Relaxed surfaces of NiMgTe2 (P-3m1)

Miller indices refer to the conventional cell with roughly a = 4.1 Å, c = 6.1 Å. A slab's termination, or an adsorbate's site, needn't be the most stable one. Unless it was free, the lattice is the bulk crystal's, which may come from another functional.

A (11-21) slab (12 Mg, 12 Ni and 24 Te atoms), relaxed in r2SCAN with the first 18 atoms held:
48
Lattice="7.099 0 0 0 13.3391 0 0 0 26.0209" pbc="T T F"
Ni 0 4.781 11.06
Ni 3.549 11.45 11.06
Te 2.366 6.146 11.501
Te 5.916 12.815 11.501
Mg 3.549 1.131 12.035
Mg 0 7.8 12.035
Te 1.183 2.786 12.57
Te 4.733 9.455 12.57
Ni 3.549 4.151 13.01
Ni 0 10.82 13.01
Te 5.916 5.516 13.451
Te 2.366 12.185 13.451
Mg 0 0.501 13.986
Mg 3.549 7.171 13.986
Te 4.733 2.156 14.52
Te 1.183 8.826 14.52
Ni 0 3.521 14.961
Ni 3.549 10.191 14.961
Te 2.518 3.801 7.606
Te 6.628 0.803 7.68
Te 2.693 7.391 7.709
Te 5.338 10.644 8.269
Mg 4.162 1.69 8.413
Mg 0.291 8.735 8.389
Ni 1.35 5.513 9.125
Ni 3.765 5.404 9.184
Ni 0.066 12.174 9.314
Te 6.077 6.499 9.377
Mg 0.671 2.652 9.471
Te 2.413 13.266 9.62
Mg 3.91 8.72 9.857
Te 4.805 3.51 10.587
Te 1.228 10.158 10.628
Te 2.321 4.813 15.393
Te 5.843 11.461 15.434
Mg 6.738 6.251 16.164
Te 1.136 1.705 16.401
Mg 2.878 12.319 16.55
Te 4.571 8.472 16.643
Ni 3.483 2.798 16.706
Ni 6.883 9.567 16.837
Ni 2.199 9.458 16.896
Mg 3.258 6.236 17.632
Mg 6.486 13.281 17.608
Te 5.311 4.327 17.752
Te 4.021 0.829 18.341
Te 0.856 7.58 18.312
Te 1.031 11.17 18.415

A (11-21) slab (12 Mg, 12 Ni and 24 Te atoms), relaxed in r2SCAN with the first 18 atoms held:
48
Lattice="7.099 0 0 0 13.3391 0 0 0 26.9025" pbc="T T F"
Ni 0 4.781 11.501
Ni 3.549 11.45 11.501
Te 2.366 6.146 11.942
Te 5.916 12.815 11.942
Mg 3.549 1.131 12.476
Mg 0 7.8 12.476
Te 1.183 2.786 13.01
Te 4.733 9.455 13.01
Ni 3.549 4.151 13.451
Ni 0 10.82 13.451
Te 5.916 5.516 13.892
Te 2.366 12.185 13.892
Mg 0 0.501 14.426
Mg 3.549 7.171 14.426
Te 4.733 2.156 14.961
Te 1.183 8.826 14.961
Ni 0 3.521 15.401
Ni 3.549 10.191 15.401
Te 4.864 1.227 7.062
Te 0.928 11.628 7.416
Ni 3.224 12.736 7.899
Mg 6.896 9.386 8.717
Mg 3.209 2.428 8.803
Te 1.174 4.265 8.978
Te 4.736 11.105 9.129
Mg 6.662 1.64 9.169
Te 5.667 6.862 9.684
Ni 6.998 12.263 9.719
Ni 3.501 5.201 9.84
Te 2.078 0.153 10.11
Mg 3.662 8.536 10.625
Te 4.871 3.341 11.018
Te 1.229 9.913 11.046
Te 2.32 5.058 15.854
Te 5.777 11.63 15.885
Mg 6.987 6.433 16.278
Te 1.473 1.48 16.791
Ni 0.05 9.77 17.063
Ni 3.652 2.706 17.183
Te 4.981 8.106 17.218
Mg 3.989 13.329 17.733
Te 5.913 3.864 17.774
Te 2.376 10.706 17.926
Mg 0.343 12.543 18.098
Mg 3.752 5.582 18.183
Ni 0.328 2.233 19.002
Te 2.625 3.338 19.485
Te 5.786 0.402 19.841

A (10-11) slab (16 Mg, 16 Ni and 32 Te atoms), relaxed in r2SCAN with the first 28 atoms held:
64
Lattice="8.1972 0 0 0 14.544 0 0 0 26.7117" pbc="T T F"
Te 0 3.132 11.623
Te 4.099 3.132 11.623
Te 2.049 10.404 11.623
Te 6.148 10.404 11.623
Mg 2.049 1.037 11.807
Mg 6.148 1.037 11.807
Mg 0 8.309 11.807
Mg 4.099 8.309 11.807
Te 2.049 6.214 11.991
Te 6.148 6.214 11.991
Te 0 13.486 11.991
Te 4.099 13.486 11.991
Ni 2.049 3.807 13.356
Ni 6.148 3.807 13.356
Ni 0 11.079 13.356
Ni 4.099 11.079 13.356
Te 2.049 1.4 14.721
Te 6.148 1.4 14.721
Te 0 8.672 14.721
Te 4.099 8.672 14.721
Mg 2.049 6.577 14.905
Mg 6.148 6.577 14.905
Mg 0 13.849 14.905
Mg 4.099 13.849 14.905
Te 0 4.481 15.089
Te 4.099 4.481 15.089
Te 2.049 11.753 15.089
Te 6.148 11.753 15.089
Te 2.075 4.147 7.928
Te 8.169 11.418 7.928
Te 6.155 4.666 8.421
Te 4.09 11.938 8.421
Mg 4.213 2.577 8.838
Mg 8.114 2.569 8.844
Mg 2.131 9.841 8.843
Mg 6.032 9.849 8.838
Te 6.171 0.476 8.876
Te 4.074 7.748 8.876
Te 8.173 7.716 8.95
Te 2.073 0.445 8.95
Ni 2.027 6.179 9.345
Ni 0.022 13.451 9.345
Ni 4.286 5.425 10.213
Ni 7.987 5.411 10.22
Ni 2.258 12.684 10.221
Ni 5.959 12.696 10.212
Ni 0.188 2.189 16.499
Ni 3.889 2.203 16.491
Ni 1.861 9.462 16.5
Ni 6.357 9.474 16.49
Ni 6.125 1.435 17.366
Ni 4.121 8.707 17.366
Te 2.073 7.138 17.836
Te 6.171 7.169 17.762
Te 4.074 14.442 17.762
Te 8.172 14.409 17.836
Mg 0.115 5.037 17.874
Mg 4.015 5.045 17.868
Mg 1.933 12.309 17.874
Mg 6.229 12.317 17.868
Te 2.056 2.948 18.291
Te 8.189 10.22 18.291
Te 6.173 3.467 18.784
Te 4.071 10.739 18.784

A (10-10) slab (6 Mg, 6 Ni and 12 Te atoms), relaxed in r2SCAN:
24
Lattice="4.0986 0 0 0 12.6938 0 0 0 23.7853" pbc="T T F"
Te 0 4.964 7.105
Te 0 11.311 7.105
Mg 2.049 3.331 8.384
Mg 2.049 9.678 8.384
Ni 2.049 6.115 8.472
Ni 2.049 12.462 8.472
Te 0 1.429 9.409
Te 0 7.776 9.409
Te 2.049 4.919 10.805
Te 2.049 11.266 10.805
Ni 0 0 11.893
Mg 0 3.173 11.893
Ni 0 6.347 11.893
Mg 0 9.52 11.893
Te 2.049 1.428 12.98
Te 2.049 7.775 12.98
Te 0 4.918 14.377
Te 0 11.265 14.377
Ni 2.049 0.231 15.314
Ni 2.049 6.578 15.314
Mg 2.049 3.015 15.402
Mg 2.049 9.362 15.402
Te 0 1.383 16.68
Te 0 7.73 16.68

A (20-21) slab (12 Mg, 12 Ni and 24 Te atoms, net moment 6.8 μB), relaxed in r2SCAN with the first 22 atoms held:
48
Lattice="8.1972 0 0 2.0493 13.1807 0 0 0 24.5751" pbc="T T F"
Te 4.099 0.107 10.395
Te 8.197 0.107 10.395
Ni 2.049 5.157 10.578
Ni 6.148 5.157 10.578
Te 4.099 10.206 10.762
Te 8.197 10.206 10.762
Mg 2.049 8.213 11.433
Mg 6.148 8.213 11.433
Te 4.099 6.219 12.104
Te 8.197 6.219 12.104
Ni 2.049 11.269 12.288
Ni 6.148 11.269 12.288
Te 2.049 3.138 12.471
Te 6.148 3.138 12.471
Mg 4.099 1.145 13.142
Mg 8.197 1.145 13.142
Te 4.099 12.332 13.813
Te 8.197 12.332 13.813
Ni 4.099 4.201 13.997
Ni 8.197 4.201 13.997
Te 2.049 9.25 14.18
Te 6.148 9.25 14.18
Te 2.066 11.908 7.422
Te 6.125 11.924 7.422
Mg 8.226 9.636 8.089
Mg 4.109 9.759 8.059
Te 2.044 7.575 8.535
Te 6.179 7.642 8.467
Te 8.193 3.944 8.812
Te 4.12 4.22 8.971
Ni 4.096 12.486 9.042
Ni 8.197 12.394 9.052
Ni 8.169 6.383 9.428
Mg 6.041 2.237 9.626
Mg 2.165 2.281 9.687
Mg 3.983 7.076 14.888
Mg 8.304 7.12 14.949
Ni 6.176 2.974 15.147
Ni 4.101 10.052 15.533
Ni 8.197 10.144 15.523
Te 2.028 5.137 15.604
Te 6.153 5.414 15.763
Te 4.104 1.783 16.04
Te 8.166 1.715 16.108
Mg 4.088 12.779 16.516
Mg 8.168 12.902 16.486
Te 2.073 10.614 17.153
Te 6.131 10.63 17.153

A (20-21) slab (12 Mg, 12 Ni and 24 Te atoms, net moment 0.1 μB), relaxed in r2SCAN with the first 22 atoms held:
48
Lattice="8.1972 0 0 2.0493 13.1807 0 0 0 24.5751" pbc="T T F"
Te 4.099 0.107 10.395
Te 8.197 0.107 10.395
Ni 2.049 5.157 10.578
Ni 6.148 5.157 10.578
Te 4.099 10.206 10.762
Te 8.197 10.206 10.762
Mg 2.049 8.213 11.433
Mg 6.148 8.213 11.433
Te 4.099 6.219 12.104
Te 8.197 6.219 12.104
Ni 2.049 11.269 12.288
Ni 6.148 11.269 12.288
Te 2.049 3.138 12.471
Te 6.148 3.138 12.471
Mg 4.099 1.145 13.142
Mg 8.197 1.145 13.142
Te 4.099 12.332 13.813
Te 8.197 12.332 13.813
Ni 4.099 4.201 13.997
Ni 8.197 4.201 13.997
Te 2.049 9.25 14.18
Te 6.148 9.25 14.18
Te 2.047 11.312 7.31
Te 6.149 11.323 7.311
Mg 4.102 9.389 8.045
Mg 8.198 9.278 8.109
Te 2.096 7.287 8.617
Te 6.105 7.302 8.604
Te 8.196 3.783 8.772
Ni 8.203 12.016 8.926
Ni 4.091 12.051 8.938
Te 4.113 4.102 8.99
Ni 8.193 6.189 9.426
Mg 2.154 2.212 9.809
Mg 6.048 2.182 9.759
Mg 3.993 7.145 14.766
Mg 8.297 7.176 14.816
Ni 6.152 3.169 15.149
Te 2.035 5.255 15.585
Ni 4.106 10.487 15.637
Ni 8.191 10.522 15.65
Te 6.149 5.575 15.804
Te 4.052 2.07 15.958
Te 8.24 2.055 15.971
Mg 6.148 0.079 16.466
Mg 4.095 13.149 16.53
Te 2.048 11.215 17.264
Te 6.15 11.226 17.265
